Relaxed structures from a DFT study of C on Al's site in ScAl7N8 (Cm)

They can include metastable forms and reference structures, such as a clean host or a free molecule. Learned potentials proposed many of the starting structures, and made any amorphous part.

A periodic cell (Al27CN32Sc4, net moment 1 μB), relaxed in HSE06:
64
Lattice="-5.0116 6.3218 5.4805 5.0116 6.3218 -5.4805 -5.0257 6.3218 -5.484" pbc="T T T"
Al 0.025 11.056 -8.236
N -0.617 9.493 -7.428
Al -2.504 9.454 -7.325
Al -2.428 12.642 -7.277
N -0.514 12.642 -7.309
Al -4.986 9.428 -5.486
N -2.982 9.425 -5.454
Sc -0.035 9.381 -5.492
N 2.019 9.46 -5.497
N -2.97 12.642 -5.463
Al -4.986 15.856 -5.487
N -2.982 15.858 -5.454
Sc -5.054 12.642 -5.396
N 1.648 6.321 -5.276
C 0.232 6.322 -4.787
Al -2.411 7.805 -4.563
N -5.622 10.884 -4.569
N -5.622 14.4 -4.569
N -0.432 7.561 -4.513
N -5.642 7.936 -4.526
Al 2.505 7.925 -4.497
Al -2.462 11.064 -4.541
N -0.576 11.115 -4.531
Al -2.462 14.22 -4.541
N -5.643 17.348 -4.526
N -3.052 4.747 -2.76
Al -4.986 7.906 -2.755
N -3.051 7.893 -2.76
Al -5.018 11.03 -2.801
Al -0.014 11.093 -2.751
Al -5.018 14.254 -2.801
N 1.958 4.743 -2.675
Al 0.069 4.785 -2.667
Al 0.07 7.855 -2.667
N 1.958 7.897 -2.675
N -3.101 11.023 -2.744
N -3.101 14.261 -2.744
N -5.577 12.642 -2.172
N -0.533 3.16 -1.855
N -0.608 6.32 -1.864
N -5.628 9.469 -1.948
N -0.534 9.481 -1.856
Al -7.386 12.642 -1.9
N -0.758 12.642 -1.916
Al -2.455 3.163 -1.84
Al -2.497 6.32 -1.827
Al -7.515 9.509 -1.845
Al -2.456 9.477 -1.84
Al -2.708 12.642 -1.832
N -7.939 12.641 -0.062
Al -4.977 6.32 0.019
N -3.025 6.32 0.019
N -2.993 9.502 -0.016
Sc -5.047 9.582 -0.011
Al -2.481 4.703 0.934
N -5.587 7.846 0.949
Al -2.481 7.937 0.934
Al -7.422 11.156 0.918
Al -2.507 11.038 0.983
N -5.445 11.4 0.97
N -3.113 4.747 2.743
Al -5.025 7.87 2.73
N -3.113 7.893 2.743
Sc -4.97 6.32 5.429

A periodic cell (Al27CN32Sc4, charge -1), relaxed in HSE06:
64
Lattice="-5.0116 6.3218 5.4805 5.0116 6.3218 -5.4805 -5.0257 6.3218 -5.484" pbc="T T T"
Al 0.043 11.029 -8.191
N -0.597 9.464 -7.385
Al -2.484 9.465 -7.348
Al -2.407 12.642 -7.317
N -0.508 12.642 -7.317
Sc -0.029 9.288 -5.461
N 2.035 9.435 -5.499
Al -4.958 9.478 -5.497
N -2.999 9.464 -5.491
N -2.914 12.642 -5.488
Al -4.958 15.806 -5.498
N -2.998 15.82 -5.491
Sc -5.002 12.642 -5.357
Al -2.644 7.816 -4.582
Al 2.631 7.892 -4.55
Al -2.428 11.056 -4.566
N -0.542 11.067 -4.583
Al -2.428 14.228 -4.565
N -5.508 8.028 -4.48
N -5.615 10.909 -4.549
N -5.615 14.375 -4.549
N -5.508 17.255 -4.48
N -0.726 7.552 -4.445
C -0.178 6.321 -4.227
N -3.064 11.035 -2.775
Al -4.995 11.058 -2.776
Al 0.056 11.06 -2.8
Al -4.996 14.227 -2.777
N -3.065 14.249 -2.774
N -3.068 4.741 -2.716
N 1.989 4.746 -2.728
Al 0.097 4.853 -2.675
Al 0.097 7.786 -2.676
Al -4.968 7.933 -2.711
N -3.067 7.899 -2.717
N 1.99 7.895 -2.728
N -5.601 12.642 -2.118
N -0.597 12.642 -2.101
N -0.505 3.178 -1.868
Al -7.495 9.497 -1.867
N -5.607 9.498 -1.904
N -0.504 9.462 -1.869
Al -7.431 12.642 -1.886
Al -2.499 12.642 -1.885
Al -2.433 3.153 -1.848
Al -2.51 6.32 -1.796
N -0.637 6.32 -1.754
Al -2.433 9.486 -1.848
N -8.119 12.641 -0.098
Sc -0.218 12.641 -0.082
Al -4.978 6.32 0.012
N -3.048 6.32 0.034
N -2.976 9.527 -0.019
Sc -5.041 9.675 0.02
N -2.545 12.642 -0.028
Al -2.468 4.698 0.917
N -5.554 7.896 0.897
Al -2.469 7.942 0.917
Al -7.655 11.146 0.899
Al -2.381 11.07 0.93
N -5.737 11.411 1.038
N -3.069 4.721 2.717
Al -4.956 7.903 2.681
N -3.07 7.92 2.717

A periodic cell (Al27CN32Sc4, charge -2, net moment 1 μB), relaxed in HSE06:
64
Lattice="-5.0116 6.3218 5.4805 5.0116 6.3218 -5.4805 -5.0257 6.3218 -5.484" pbc="T T T"
Al 0.031 11.024 -8.181
N -0.609 9.458 -7.382
Al -2.494 9.468 -7.337
Al -2.421 12.64 -7.309
N -0.52 12.64 -7.305
N 2.037 9.426 -5.488
Al -4.967 9.47 -5.495
N -3.013 9.467 -5.48
N -2.926 12.64 -5.478
Al -4.966 15.809 -5.495
N -3.011 15.814 -5.479
Sc -0.041 9.273 -5.448
Sc -5.013 12.64 -5.358
Al -2.605 7.816 -4.56
Al -2.431 11.052 -4.559
N -0.552 11.067 -4.573
Al -2.43 14.228 -4.559
N -0.729 7.592 -4.459
Al 2.623 7.874 -4.547
N -5.513 8.027 -4.467
N -5.618 10.904 -4.544
N -5.617 14.376 -4.544
N -5.514 17.253 -4.468
C -0.063 6.324 -4.317
N -3.066 11.029 -2.764
Al 0.053 11.047 -2.798
Al -5.002 11.052 -2.773
Al -5.003 14.227 -2.772
N -3.067 14.253 -2.765
N -3.088 4.737 -2.695
N 1.985 4.746 -2.719
Al 0.073 4.898 -2.729
Al 0.074 7.739 -2.727
Al -4.979 7.935 -2.7
N -3.088 7.897 -2.694
N 1.987 7.892 -2.719
N -5.609 12.639 -2.135
N -0.574 12.64 -2.102
N -0.502 3.182 -1.862
Al -7.504 9.491 -1.855
N -5.62 9.501 -1.9
N -0.502 9.455 -1.862
Al -7.431 12.641 -1.87
Al -2.473 12.641 -1.895
Al -2.426 3.158 -1.832
Al -2.524 6.317 -1.782
Al -2.425 9.477 -1.835
N -0.663 6.318 -1.738
N -8.106 12.64 -0.079
N -2.469 12.638 -0.053
Sc -0.208 12.641 -0.071
Al -4.993 6.318 0.026
N -2.974 9.531 -0.01
Sc -5.051 9.685 0.034
N -3.061 6.319 0.054
Al -2.472 4.689 0.926
N -5.563 7.89 0.908
Al -2.471 7.948 0.927
Al -7.613 11.144 0.921
Al -2.389 11.081 0.934
N -5.736 11.368 1.019
N -3.073 4.717 2.727
Al -4.96 7.912 2.683
N -3.074 7.919 2.727

A periodic cell (Al27CN32Sc4, charge -3), relaxed in HSE06:
64
Lattice="-5.0116 6.3218 5.4805 5.0116 6.3218 -5.4805 -5.0257 6.3218 -5.484" pbc="T T T"
Al -0.042 11.023 -8.193
N -0.615 9.433 -7.406
Al -2.476 9.441 -7.311
Al -2.418 12.65 -7.296
N -0.524 12.664 -7.305
Al -2.532 15.809 -7.333
Sc 0.002 9.389 -5.468
Al -4.972 9.473 -5.493
N -3.055 9.474 -5.489
N 2.088 9.471 -5.489
N -2.935 12.659 -5.473
N -3.113 15.794 -5.496
Sc -5.005 12.665 -5.429
Al -2.495 7.848 -4.556
Al 2.6 7.912 -4.553
N -5.597 10.947 -4.576
Al -2.439 11.051 -4.573
N -0.566 11.155 -4.57
Al -2.444 14.253 -4.57
C 0.323 5.209 -4.505
N -5.543 8.042 -4.48
N -5.602 14.337 -4.53
N -5.591 17.277 -4.465
N -0.707 7.969 -4.393
Al 0.027 7.855 -2.776
N -3.07 11.032 -2.77
Al -5.006 11.064 -2.797
Al 0.038 11.073 -2.802
Al -4.999 14.207 -2.758
N -3.064 14.259 -2.767
N -3.15 4.723 -2.683
Al -4.983 7.938 -2.735
N -3.103 7.896 -2.712
N 1.954 7.876 -2.731
N 2.042 4.725 -2.61
Al 0.13 4.863 -2.605
N -5.619 12.626 -2.115
N -0.582 12.659 -2.088
N -5.66 9.504 -1.974
N -0.515 3.191 -1.867
Al -2.397 9.464 -1.87
Al -2.48 12.651 -1.899
Al -2.441 3.166 -1.835
Al -2.528 6.318 -1.835
N -0.646 6.35 -1.85
N -0.496 9.507 -1.839
Al -7.437 12.634 -1.847
N -2.865 9.438 -0.063
Sc -4.963 9.644 -0.072
N -8.105 12.647 -0.054
Sc -0.249 12.643 -0.053
N -2.506 12.699 -0.066
N -3.038 6.315 0.023
Al -4.982 6.356 0.016
Al -0.036 9.503 0.01
Al -2.45 4.716 0.926
N -5.568 7.908 0.908
Al -2.446 7.924 0.924
Al -7.742 11.1 0.926
Al -2.642 11.102 0.892
N -5.921 11.109 1.007
N -3.084 4.727 2.718
Al -4.964 7.917 2.676
N -3.079 7.906 2.725

A periodic cell (Al27CN32Sc4, charge -4, net moment 1 μB), relaxed in HSE06:
64
Lattice="-5.0116 6.3218 5.4805 5.0116 6.3218 -5.4805 -5.0257 6.3218 -5.484" pbc="T T T"
Al 0.003 11.044 -8.156
N -0.649 9.459 -7.436
Al -2.523 15.798 -7.383
Al -2.507 9.481 -7.338
Al -2.438 12.652 -7.308
N -0.541 12.683 -7.302
N -3.048 15.709 -5.574
Sc 0.016 9.399 -5.503
Al -4.956 9.476 -5.489
N -3.049 9.505 -5.498
N 2.103 9.458 -5.477
N -2.946 12.645 -5.477
Al -4.969 15.801 -5.523
Sc -5.018 12.672 -5.431
Al -2.488 7.87 -4.573
Al 2.632 7.911 -4.553
N -5.595 10.949 -4.579
Al -2.432 11.056 -4.577
N -0.555 11.151 -4.583
Al -2.433 14.229 -4.573
N -5.619 14.379 -4.565
N -5.521 8.043 -4.472
N -5.039 17.287 -4.486
N -0.711 8.034 -4.391
Al 0.021 7.865 -2.785
N 1.948 7.87 -2.762
Al -4.998 11.078 -2.791
N -3.062 11.051 -2.773
Al 0.038 11.071 -2.81
Al -5.01 14.245 -2.794
N -3.068 14.266 -2.765
Al 0.026 4.837 -2.722
N 2.012 4.759 -2.655
Al -4.969 7.949 -2.729
N -3.091 7.911 -2.704
N -3.144 4.742 -2.543
N -5.63 12.659 -2.186
N -0.577 12.65 -2.091
N -5.663 9.517 -2.007
N -0.622 6.359 -1.858
Al -7.435 12.664 -1.859
Al -2.464 12.656 -1.893
Al -2.412 3.178 -1.828
N -0.499 3.157 -1.834
Al -2.502 6.334 -1.817
Al -2.43 9.491 -1.833
N -0.517 9.517 -1.842
Sc -0.207 12.642 -0.055
N -8.075 12.716 -0.094
N -3.02 6.349 0.039
Al -4.963 6.354 0.013
N -2.946 9.511 -0.038
Sc -5.16 9.649 -0.031
N -2.434 12.673 -0.045
Al -2.444 4.725 0.921
N -5.572 7.848 0.933
Al -2.468 7.99 0.915
Al -7.953 11.094 0.944
Al -3.05 11.201 0.859
C -4.9 11.55 0.858
N -6.123 10.998 1.184
N -3.086 4.735 2.708
Al -4.958 7.911 2.684
N -3.081 7.933 2.71

A periodic cell (Al27CN32Sc4, charge -5), relaxed in HSE06:
64
Lattice="-5.0116 6.3218 5.4805 5.0116 6.3218 -5.4805 -5.0257 6.3218 -5.484" pbc="T T T"
Al -0.02 11.051 -8.149
N -0.657 9.455 -7.44
Al -2.514 15.794 -7.392
Al -2.513 9.492 -7.341
Al -2.437 12.66 -7.296
N -0.541 12.7 -7.291
N -3.044 15.699 -5.594
Sc 0.032 9.401 -5.517
Al -4.95 9.466 -5.482
N -3.047 9.509 -5.496
N 2.118 9.45 -5.475
N -2.952 12.648 -5.464
Al -4.958 15.806 -5.538
Sc -5.024 12.666 -5.424
Al -2.484 7.87 -4.581
Al 2.642 7.899 -4.553
N -5.585 10.936 -4.573
Al -2.427 11.057 -4.58
N -0.547 11.15 -4.594
Al -2.43 14.233 -4.567
N -5.613 14.395 -4.582
N -5.512 8.036 -4.458
N -5 17.288 -4.486
N -0.716 8.072 -4.387
Al 0.029 4.8 -2.778
Al 0.028 7.844 -2.795
N 1.952 7.869 -2.768
Al -4.991 11.076 -2.769
N -3.054 11.053 -2.776
Al 0.039 11.064 -2.819
Al -5.01 14.258 -2.813
N -3.069 14.267 -2.76
N -3.083 7.904 -2.708
Al -4.961 7.96 -2.713
N 2.051 4.78 -2.637
N -3.184 4.743 -2.491
N -5.646 12.674 -2.247
N -0.573 12.638 -2.095
N -5.661 9.521 -2.003
N -0.603 6.346 -1.855
N -0.512 9.515 -1.852
Al -7.436 12.676 -1.877
Al -2.458 12.654 -1.884
N -0.486 3.131 -1.813
Al -2.393 3.189 -1.841
Al -2.484 6.324 -1.823
Al -2.429 9.49 -1.833
N -2.941 9.51 -0.057
Sc -0.208 12.642 -0.055
N -8.088 12.742 -0.124
Al -4.948 6.358 0.013
N -3.004 6.351 0.043
Sc -5.219 9.668 0.03
N -2.411 12.661 -0.039
C -4.933 11.514 0.83
Al -2.431 4.721 0.921
Al -2.465 8.009 0.905
Al -7.976 11.109 0.948
Al -3.131 11.2 0.855
N -5.576 7.82 0.95
N -6.213 11 1.28
N -3.086 4.734 2.702
Al -4.952 7.908 2.686
N -3.078 7.943 2.698

A periodic cell (Al27CN32Sc4, charge -3, net moment 2 μB), relaxed in HSE06:
64
Lattice="-5.0116 6.3218 5.4805 5.0116 6.3218 -5.4805 -5.0257 6.3218 -5.484" pbc="T T T"
Al -0.032 11.031 -8.202
N -0.633 9.451 -7.422
Al -2.496 9.467 -7.33
Al -2.439 12.651 -7.299
N -0.537 12.657 -7.302
Al -2.525 15.808 -7.338
N 2.565 6.411 -5.548
Sc -0.004 9.378 -5.479
Al -4.961 9.468 -5.469
N -3.046 9.484 -5.495
N 2.082 9.479 -5.488
N -2.945 12.657 -5.472
N -3.081 15.808 -5.498
Sc -5.014 12.649 -5.439
Al -2.491 7.859 -4.553
N -5.591 10.941 -4.554
Al -2.437 11.054 -4.569
N -0.562 11.138 -4.57
Al -2.45 14.247 -4.566
N -5.594 14.346 -4.556
Al 2.618 7.933 -4.548
N -5.529 8.048 -4.451
N -5.595 17.282 -4.468
N -0.703 7.973 -4.377
Al 0.02 7.878 -2.755
N -3.067 11.04 -2.763
Al -5.002 11.071 -2.764
Al 0.041 11.063 -2.801
Al -5.009 14.221 -2.776
N -3.072 14.261 -2.768
N -3.141 4.731 -2.683
Al 0.062 4.767 -2.662
Al -4.979 7.936 -2.715
N -3.097 7.898 -2.699
N 1.948 7.882 -2.731
N 1.975 4.752 -2.648
N -5.64 12.647 -2.149
N -0.574 12.639 -2.084
N -0.614 6.321 -1.883
N -5.653 9.502 -1.936
Al -2.408 9.475 -1.86
Al -7.445 12.648 -1.852
Al -2.471 12.659 -1.894
N -0.517 3.135 -1.823
Al -2.439 3.161 -1.833
Al -2.507 6.318 -1.837
N -0.503 9.509 -1.824
N -2.898 9.45 -0.052
N -8.09 12.662 -0.054
Al -4.975 6.331 0.013
N -3.022 6.318 0.021
Al -0.011 9.519 0.013
Sc -4.973 9.58 -0.029
Sc -0.24 12.651 -0.044
C -4.731 11.582 0.71
Al -2.443 4.715 0.932
N -5.577 7.859 0.919
Al -2.438 7.931 0.926
Al -7.706 11.118 0.927
Al -2.665 11.14 0.879
N -5.889 11.058 1.174
N -3.082 4.726 2.721
Al -4.968 7.892 2.687
N -3.085 7.919 2.716

A periodic cell (Al27CN32Sc4, charge +1), relaxed in DD-RSH-CAM:
64
Lattice="-5.0116 6.3218 5.4805 5.0116 6.3218 -5.4805 -5.0257 6.3218 -5.484" pbc="T T T"
Al 0.028 11.078 -8.218
N -0.604 9.512 -7.413
Al -2.49 9.468 -7.309
Al -2.41 12.665 -7.253
N -0.506 12.664 -7.295
Al -4.987 9.449 -5.467
Sc -0.018 9.409 -5.488
N 2.027 9.487 -5.485
Al -4.986 15.881 -5.467
N -2.961 9.435 -5.437
Sc -5.037 12.664 -5.377
N -2.953 12.664 -5.446
N -2.96 15.894 -5.436
N 1.601 6.343 -5.21
C 0.236 6.343 -4.815
N -5.608 10.907 -4.556
N -5.607 14.422 -4.557
N -0.392 7.534 -4.503
Al -2.44 7.821 -4.536
N -5.645 7.956 -4.51
Al 2.511 7.98 -4.467
Al -2.444 11.082 -4.534
N -0.56 11.131 -4.521
Al -2.443 14.247 -4.534
N -5.645 17.375 -4.511
Al -5.011 11.056 -2.791
Al -5.012 14.274 -2.792
N -3.044 4.773 -2.744
N 1.963 4.762 -2.651
Al -4.984 7.929 -2.737
N -3.044 7.912 -2.743
N 1.963 7.924 -2.651
N -3.092 11.044 -2.735
Al 0.007 11.112 -2.746
N -3.092 14.286 -2.735
Al 0.088 4.803 -2.607
Al 0.088 7.882 -2.608
N -5.571 12.665 -2.155
N -0.526 3.184 -1.85
N -0.595 6.343 -1.852
N -5.617 9.496 -1.932
N -0.525 9.502 -1.85
Al -7.382 12.665 -1.893
Al -2.656 12.665 -1.901
N -0.739 12.665 -1.916
Al -2.448 3.187 -1.829
Al -2.49 6.343 -1.807
Al -7.502 9.54 -1.828
Al -2.447 9.499 -1.83
Al -4.965 6.343 0.033
N -3.013 6.343 0.032
N -2.985 9.521 -0.005
Sc -5.03 9.6 -0.007
Sc -9.996 12.665 -0.046
N -7.937 12.666 -0.042
Al -2.467 4.732 0.945
Al -2.466 7.955 0.945
Al -7.452 11.188 0.943
N -5.571 7.877 0.959
Al -2.5 11.028 1.014
N -5.404 11.474 0.977
Al -5.004 7.896 2.734
N -3.099 4.769 2.754
N -3.099 7.917 2.754

A periodic cell (Al27CN32Sc4, net moment 1 μB), relaxed in DD-RSH-CAM:
64
Lattice="-5.0116 6.3218 5.4805 5.0116 6.3218 -5.4805 -5.0257 6.3218 -5.484" pbc="T T T"
Al 0.023 11.054 -8.234
N -0.618 9.491 -7.43
Al -2.504 9.454 -7.325
Al -2.426 12.642 -7.275
N -0.514 12.642 -7.308
Al -4.991 9.428 -5.484
N -2.98 9.424 -5.454
Sc -0.033 9.378 -5.493
N 2.02 9.459 -5.497
N -2.968 12.642 -5.462
Al -4.991 15.857 -5.485
N -2.981 15.859 -5.454
Sc -5.052 12.642 -5.396
N 1.649 6.321 -5.267
C 0.233 6.322 -4.777
Al -2.411 7.802 -4.562
N -5.622 10.884 -4.572
N -5.622 14.4 -4.572
N -0.431 7.561 -4.507
N -5.643 7.936 -4.523
Al 2.505 7.926 -4.492
Al -2.46 11.064 -4.541
N -0.576 11.114 -4.531
Al -2.459 14.22 -4.541
N -5.644 17.347 -4.523
N -3.054 4.748 -2.759
Al -4.988 7.908 -2.754
N -3.053 7.892 -2.76
Al -5.02 11.03 -2.807
Al -0.012 11.091 -2.753
Al -5.021 14.254 -2.807
N 1.957 4.743 -2.671
Al 0.07 4.787 -2.664
Al 0.07 7.853 -2.664
N 1.957 7.898 -2.671
N -3.103 11.023 -2.745
N -3.104 14.261 -2.745
N -5.585 12.642 -2.193
N -0.534 3.159 -1.856
N -0.608 6.32 -1.863
N -5.629 9.472 -1.949
N -0.534 9.481 -1.857
Al -7.388 12.642 -1.905
N -0.752 12.642 -1.918
Al -2.454 3.162 -1.841
Al -2.497 6.32 -1.827
Al -7.515 9.509 -1.845
Al -2.455 9.478 -1.84
Al -2.703 12.642 -1.839
N -7.94 12.641 -0.063
Al -4.978 6.32 0.021
N -3.025 6.32 0.018
N -2.991 9.504 -0.016
Sc -5.044 9.585 -0.013
Al -2.479 4.702 0.932
N -5.587 7.848 0.95
Al -2.479 7.938 0.932
Al -7.422 11.159 0.919
Al -2.508 11.037 0.988
N -5.444 11.4 0.975
N -3.113 4.745 2.741
Al -5.024 7.871 2.727
N -3.113 7.895 2.741
Sc -4.972 6.32 5.431

A periodic cell (Al27CN32Sc4, charge -1), relaxed in DD-RSH-CAM:
64
Lattice="-5.0116 6.3218 5.4805 5.0116 6.3218 -5.4805 -5.0257 6.3218 -5.484" pbc="T T T"
Al 0.045 11.027 -8.191
N -0.597 9.462 -7.386
Al -2.484 9.463 -7.346
Al -2.406 12.642 -7.314
N -0.51 12.642 -7.317
Sc -0.036 9.283 -5.457
N 2.03 9.434 -5.5
Al -4.964 9.474 -5.495
N -3.004 9.468 -5.49
N -2.918 12.642 -5.487
Al -4.964 15.81 -5.495
N -3.004 15.816 -5.49
Sc -5.004 12.642 -5.358
Al -2.642 7.82 -4.582
Al 2.635 7.893 -4.554
N -5.614 10.906 -4.553
Al -2.427 11.058 -4.563
N -0.544 11.067 -4.583
Al -2.426 14.226 -4.563
N -5.614 14.377 -4.553
N -5.508 8.029 -4.476
N -5.508 17.255 -4.476
N -0.732 7.549 -4.434
C -0.186 6.321 -4.224
N -3.065 11.035 -2.772
Al -4.999 11.059 -2.782
Al 0.057 11.059 -2.803
Al -4.999 14.226 -2.782
N -3.064 14.25 -2.772
N -3.068 4.741 -2.716
N 1.994 4.744 -2.727
Al 0.101 4.854 -2.674
Al 0.102 7.786 -2.674
Al -4.966 7.936 -2.711
N -3.068 7.899 -2.715
N 1.994 7.896 -2.727
N -5.616 12.642 -2.148
N -0.587 12.642 -2.103
N -0.503 3.178 -1.87
Al -7.495 9.5 -1.865
N -5.609 9.5 -1.906
N -0.503 9.462 -1.87
Al -7.436 12.642 -1.887
Al -2.485 12.642 -1.887
Al -2.429 3.154 -1.846
Al -2.509 6.32 -1.793
N -0.636 6.32 -1.76
Al -2.43 9.487 -1.847
N -8.116 12.642 -0.09
Sc -0.216 12.642 -0.082
Al -4.978 6.32 0.012
N -3.046 6.32 0.035
N -2.982 9.528 -0.02
Sc -5.048 9.679 0.023
N -2.52 12.642 -0.03
Al -2.466 4.694 0.919
N -5.555 7.895 0.898
Al -2.466 7.947 0.919
Al -7.653 11.142 0.898
Al -2.377 11.069 0.927
N -5.743 11.413 1.048
N -3.073 4.72 2.715
Al -4.955 7.902 2.678
N -3.072 7.921 2.715

A periodic cell (Al27CN32Sc4, charge -2, net moment 1 μB), relaxed in DD-RSH-CAM:
64
Lattice="-5.0116 6.3218 5.4805 5.0116 6.3218 -5.4805 -5.0257 6.3218 -5.484" pbc="T T T"
Al 0.035 11.021 -8.181
N -0.612 9.456 -7.385
Al -2.497 9.467 -7.337
Al -2.417 12.64 -7.308
N -0.52 12.64 -7.304
Sc -0.042 9.273 -5.45
N 2.035 9.428 -5.49
Al -4.966 9.469 -5.491
N -3.012 9.465 -5.479
N -2.923 12.64 -5.477
Al -4.966 15.811 -5.491
N -3.011 15.815 -5.479
Sc -5.012 12.64 -5.356
Al -2.6 7.814 -4.556
Al -2.432 11.051 -4.558
N -0.555 11.07 -4.572
Al -2.432 14.23 -4.558
Al 2.627 7.878 -4.548
N -5.513 8.028 -4.464
N -5.617 10.902 -4.548
N -5.617 14.378 -4.548
N -5.513 17.251 -4.463
N -0.731 7.595 -4.448
C -0.061 6.322 -4.322
N -3.067 11.034 -2.765
Al 0.052 11.048 -2.797
Al -5.006 11.054 -2.778
Al -5.005 14.227 -2.778
N -3.066 14.244 -2.764
N -3.089 4.737 -2.691
N 1.988 4.747 -2.718
Al 0.074 4.902 -2.727
Al 0.074 7.734 -2.727
Al -4.978 7.937 -2.701
N -3.09 7.9 -2.691
N 1.989 7.89 -2.717
N -5.627 12.641 -2.167
N -0.572 12.64 -2.107
N -0.506 3.176 -1.858
Al -7.508 9.492 -1.857
N -5.624 9.503 -1.905
N -0.506 9.46 -1.858
Al -7.439 12.64 -1.872
Al -2.465 12.639 -1.886
Al -2.427 3.154 -1.836
Al -2.523 6.319 -1.784
Al -2.427 9.482 -1.835
N -0.664 6.318 -1.739
N -8.107 12.64 -0.074
Sc -0.208 12.639 -0.073
Al -4.987 6.318 0.027
N -2.977 9.531 -0.008
Sc -5.054 9.686 0.03
N -2.446 12.641 -0.046
N -3.056 6.318 0.051
Al -2.469 4.686 0.929
N -5.566 7.889 0.909
Al -2.468 7.949 0.929
Al -7.609 11.145 0.924
Al -2.383 11.08 0.932
N -5.74 11.364 1.032
N -3.078 4.715 2.724
Al -4.959 7.91 2.683
N -3.077 7.922 2.724

A periodic cell (Al27CN32Sc4, charge -3), relaxed in DD-RSH-CAM:
64
Lattice="-5.0116 6.3218 5.4805 5.0116 6.3218 -5.4805 -5.0257 6.3218 -5.484" pbc="T T T"
Al -0.035 11.023 -8.197
N -0.62 9.438 -7.409
Al -2.479 9.447 -7.312
Al -2.414 12.653 -7.293
N -0.523 12.663 -7.303
Al -2.537 15.808 -7.339
Sc 0.002 9.395 -5.472
Al -4.969 9.472 -5.485
N -3.055 9.482 -5.489
N 2.087 9.47 -5.495
N -2.936 12.662 -5.471
N -3.116 15.791 -5.501
Sc -5.007 12.669 -5.425
Al -2.497 7.855 -4.554
Al 2.605 7.915 -4.555
N -5.596 10.945 -4.578
Al -2.439 11.057 -4.568
N -0.567 11.157 -4.565
Al -2.444 14.256 -4.57
C 0.313 5.192 -4.501
N -5.543 8.041 -4.478
N -5.602 14.345 -4.533
N -5.585 17.273 -4.463
N -0.72 7.997 -4.372
Al 0.023 7.862 -2.769
N -3.07 11.036 -2.766
Al -5.011 11.062 -2.798
Al 0.039 11.077 -2.798
Al -5.004 14.212 -2.763
N -3.066 14.255 -2.768
N -3.145 4.727 -2.686
Al -4.984 7.939 -2.737
N -3.107 7.893 -2.711
N 1.952 7.873 -2.733
N 2.039 4.731 -2.605
Al 0.128 4.858 -2.6
N -5.634 12.628 -2.15
N -0.579 12.663 -2.087
N -5.667 9.501 -1.977
N -0.517 3.187 -1.856
N -0.644 6.348 -1.851
Al -2.404 9.462 -1.867
Al -7.443 12.635 -1.854
Al -2.472 12.653 -1.894
Al -2.441 3.166 -1.841
Al -2.527 6.32 -1.834
N -0.507 9.514 -1.835
N -2.865 9.438 -0.06
Sc -4.959 9.624 -0.079
N -8.092 12.645 -0.051
Sc -0.241 12.641 -0.051
N -2.485 12.697 -0.061
N -3.033 6.314 0.024
Al -4.978 6.351 0.018
Al -0.034 9.505 0.008
Al -2.446 4.711 0.924
N -5.571 7.895 0.91
Al -2.442 7.926 0.924
Al -7.734 11.093 0.923
Al -2.638 11.103 0.893
N -5.918 11.077 1.001
N -3.086 4.726 2.712
Al -4.964 7.917 2.676
N -3.082 7.914 2.721

A periodic cell (Al27CN32Sc4, charge -4, net moment 1 μB), relaxed in DD-RSH-CAM:
64
Lattice="-5.0116 6.3218 5.4805 5.0116 6.3218 -5.4805 -5.0257 6.3218 -5.484" pbc="T T T"
Al 0.015 11.042 -8.16
N -0.649 9.461 -7.437
Al -2.524 15.796 -7.384
Al -2.508 9.486 -7.34
Al -2.436 12.65 -7.311
N -0.54 12.68 -7.302
N -3.045 15.705 -5.576
Sc 0.013 9.407 -5.502
Al -4.956 9.476 -5.488
N -3.049 9.51 -5.499
N 2.1 9.455 -5.475
N -2.948 12.645 -5.48
Al -4.961 15.804 -5.519
Sc -5.02 12.673 -5.432
Al -2.487 7.875 -4.571
Al 2.636 7.907 -4.554
N -5.595 10.946 -4.583
Al -2.433 11.061 -4.576
N -0.558 11.156 -4.58
Al -2.433 14.226 -4.574
N -5.617 14.384 -4.57
N -5.521 8.045 -4.472
N -5.02 17.286 -4.485
N -0.721 8.058 -4.374
Al 0.018 7.868 -2.78
N 1.948 7.87 -2.764
Al -5.002 11.079 -2.796
N -3.064 11.051 -2.771
Al 0.036 11.074 -2.809
Al -5.013 14.248 -2.8
N -3.069 14.265 -2.765
Al 0.019 4.837 -2.722
N 2.006 4.761 -2.654
N -3.096 7.911 -2.701
Al -4.971 7.95 -2.731
N -3.138 4.742 -2.54
N -5.642 12.661 -2.216
N -0.573 12.652 -2.088
N -5.665 9.517 -2.007
N -0.626 6.36 -1.859
Al -7.438 12.667 -1.865
Al -2.457 12.656 -1.892
Al -2.411 3.178 -1.826
N -0.502 3.153 -1.829
Al -2.504 6.335 -1.815
Al -2.429 9.491 -1.83
N -0.518 9.523 -1.835
Sc -0.201 12.641 -0.051
N -8.067 12.717 -0.094
N -3.021 6.347 0.04
Al -4.964 6.354 0.015
N -2.951 9.508 -0.038
Sc -5.155 9.638 -0.034
N -2.424 12.667 -0.043
Al -2.442 4.722 0.922
N -5.575 7.845 0.934
Al -2.464 7.991 0.915
Al -7.942 11.091 0.944
Al -3.058 11.202 0.858
C -4.905 11.54 0.857
N -6.119 10.976 1.189
N -3.09 4.731 2.706
Al -4.959 7.911 2.683
N -3.084 7.939 2.707
